Relaxed structures from a DFT study of Al(NMe2)3 adsorbed on bare Ge(100), with buckled dimers (p(2×2))

They can include metastable forms and reference structures, such as a clean host or a free molecule. Learned potentials proposed many of the starting structures, and made any amorphous part.

A slab (AlC6Ge56H34N3), relaxed in r2SCAN+rVV10 with the first 32 atoms held:
100
Lattice="11.3135 0 0 0 11.3135 0 0 0 34" pbc="T T F"
H 3.683 0.842 5.007
H 9.322 0.855 5
H 4.815 1.974 5.007
H 10.459 1.992 5
H 0.855 3.665 5
H 6.498 3.683 5.007
H 1.992 4.802 5
H 7.63 4.815 5.007
H 3.665 6.511 5
H 9.34 6.498 5.007
H 4.802 7.649 5
H 10.472 7.63 5.007
H 0.842 9.34 5.007
H 6.511 9.322 5
H 1.974 10.472 5.007
H 7.649 10.459 5
Ge 2.828 0 5.938
Ge 8.485 0 5.938
Ge 0 2.828 5.938
Ge 5.657 2.828 5.938
Ge 2.828 5.657 5.938
Ge 8.485 5.657 5.938
Ge 0 8.485 5.938
Ge 5.657 8.485 5.938
Ge 1.414 1.414 7.353
Ge 7.071 1.414 7.353
Ge 4.243 4.243 7.353
Ge 9.899 4.243 7.353
Ge 1.414 7.071 7.353
Ge 7.071 7.071 7.353
Ge 4.243 9.899 7.353
Ge 9.899 9.899 7.353
Ge 2.785 2.864 8.746
Ge 8.513 2.801 8.755
Ge 0.005 5.651 8.763
Ge 5.636 5.702 8.759
Ge 2.872 8.448 8.767
Ge 8.446 8.511 8.759
Ge 0.008 11.312 8.771
Ge 5.673 11.283 8.757
Ge 4.208 1.406 10.048
Ge 7.081 4.263 10.06
Ge 9.872 7.083 10.105
Ge 1.466 9.882 10.122
Ge 9.904 1.39 10.232
Ge 1.414 4.276 10.242
Ge 4.273 7.094 10.295
Ge 7.037 9.864 10.264
Ge 5.604 2.867 11.344
Ge 8.448 5.679 11.495
Ge 11.311 8.486 11.486
Ge 2.903 11.279 11.514
Ge 0.025 2.805 11.656
Ge 2.845 5.671 11.715
Ge 8.478 11.274 11.66
Ge 5.659 8.499 11.837
Ge 6.984 1.528 12.801
Ge 1.551 1.415 12.993
Ge 4.209 4.051 12.979
Ge 9.876 4.285 12.98
Ge 1.491 7.253 13.079
Ge 9.851 9.75 13.071
Ge 7.207 7.028 13.161
Ge 4.169 9.99 13.219
Ge 0.684 10.619 13.842
Ge 10.666 6.419 13.896
Ge 6.23 4.91 14.099
Ge 5.054 0.862 14.186
Ge 8.068 3.2 14.185
Ge 3.133 2.476 14.577
Ge 8.93 8.06 14.697
Ge 2.389 8.97 14.696
H 7.764 0.193 15.332
N 5.955 1.076 16.022
H 6.598 10.362 16.02
C 7.027 0.051 16.125
N 6.029 4.634 16.15
Al 6.912 2.835 16.311
H 3.943 4.277 16.26
H 8.006 5.388 16.398
H 4.411 5.984 16.401
H 6.725 6.604 16.531
C 4.687 4.959 16.671
C 6.997 5.572 16.775
H 4.546 11.141 17.015
H 7.527 0.123 17.096
C 4.986 0.825 17.116
H 4.18 1.56 17.076
H 9.526 2.134 17.217
H 4.679 4.882 17.763
N 7.644 2.711 17.947
H 7.003 5.446 17.86
H 5.497 0.886 18.081
C 9.025 2.341 18.166
H 9.588 3.144 18.668
H 9.118 1.442 18.797
H 5.928 3.314 19.003
C 6.97 3.03 19.182
H 7.453 3.866 19.715
H 6.956 2.178 19.881

A slab (AlC6Ge56H34N3), relaxed in r2SCAN+rVV10 with the first 32 atoms held:
100
Lattice="11.3135 0 0 0 11.3135 0 0 0 34" pbc="T T F"
H 3.683 0.842 5.007
H 9.322 0.855 5
H 4.815 1.974 5.007
H 10.459 1.992 5
H 0.855 3.665 5
H 6.498 3.683 5.007
H 1.992 4.802 5
H 7.63 4.815 5.007
H 3.665 6.511 5
H 9.34 6.498 5.007
H 4.802 7.649 5
H 10.472 7.63 5.007
H 0.842 9.34 5.007
H 6.511 9.322 5
H 1.974 10.472 5.007
H 7.649 10.459 5
Ge 2.828 0 5.938
Ge 8.485 0 5.938
Ge 0 2.828 5.938
Ge 5.657 2.828 5.938
Ge 2.828 5.657 5.938
Ge 8.485 5.657 5.938
Ge 0 8.485 5.938
Ge 5.657 8.485 5.938
Ge 1.414 1.414 7.353
Ge 7.071 1.414 7.353
Ge 4.243 4.243 7.353
Ge 9.899 4.243 7.353
Ge 1.414 7.071 7.353
Ge 7.071 7.071 7.353
Ge 4.243 9.899 7.353
Ge 9.899 9.899 7.353
Ge 5.667 0.001 8.754
Ge 11.304 0.007 8.766
Ge 8.521 2.773 8.757
Ge 2.798 2.866 8.766
Ge 0.027 5.644 8.753
Ge 5.638 5.668 8.76
Ge 2.845 8.454 8.774
Ge 8.451 8.528 8.752
Ge 4.242 1.434 10.102
Ge 7.078 4.202 10.064
Ge 9.911 7.109 10.057
Ge 1.397 9.878 10.128
Ge 7.064 9.94 10.24
Ge 9.916 1.386 10.271
Ge 1.405 4.255 10.263
Ge 4.239 7.052 10.258
Ge 8.537 5.62 11.348
Ge 2.833 0.003 11.474
Ge 5.642 2.853 11.501
Ge 11.291 8.47 11.538
Ge 11.306 2.814 11.715
Ge 2.797 5.678 11.736
Ge 5.657 8.525 11.659
Ge 8.493 11.296 11.757
Ge 7.134 6.945 12.804
Ge 4.194 4.102 13.042
Ge 9.952 4.445 12.982
Ge 1.546 1.418 13.065
Ge 7.051 1.516 13.113
Ge 1.335 7.158 13.074
Ge 4.101 9.862 13.065
Ge 9.853 9.75 13.212
Ge 4.88 0.715 13.883
Ge 0.749 10.559 13.884
Ge 7.888 3.658 14.094
Ge 5.989 5.308 14.18
Ge 9.082 7.537 14.206
Ge 11.056 5.994 14.586
Ge 2.408 8.843 14.622
Ge 3.218 2.429 14.664
H 6.375 8.296 15.326
N 8.165 7.389 16.032
H 7.553 9.423 16.027
N 8.05 3.841 16.146
C 7.107 8.428 16.126
H 10.132 4.206 16.29
Al 7.163 5.646 16.303
H 9.67 2.496 16.407
H 6.064 3.099 16.354
H 7.338 1.871 16.485
C 7.067 2.901 16.74
C 9.385 3.516 16.684
H 9.924 6.872 17.095
C 9.125 7.615 17.138
H 6.596 8.358 17.091
H 9.578 8.608 17.055
H 4.556 6.374 17.2
H 7.048 3.01 17.827
H 9.376 3.582 17.777
N 6.43 5.77 17.938
C 5.048 6.145 18.149
H 8.603 7.548 18.097
H 4.475 5.336 18.629
H 4.956 7.032 18.795
H 8.136 5.154 19.004
C 7.093 5.437 19.175
H 6.604 4.597 19.695
H 7.1 6.282 19.883
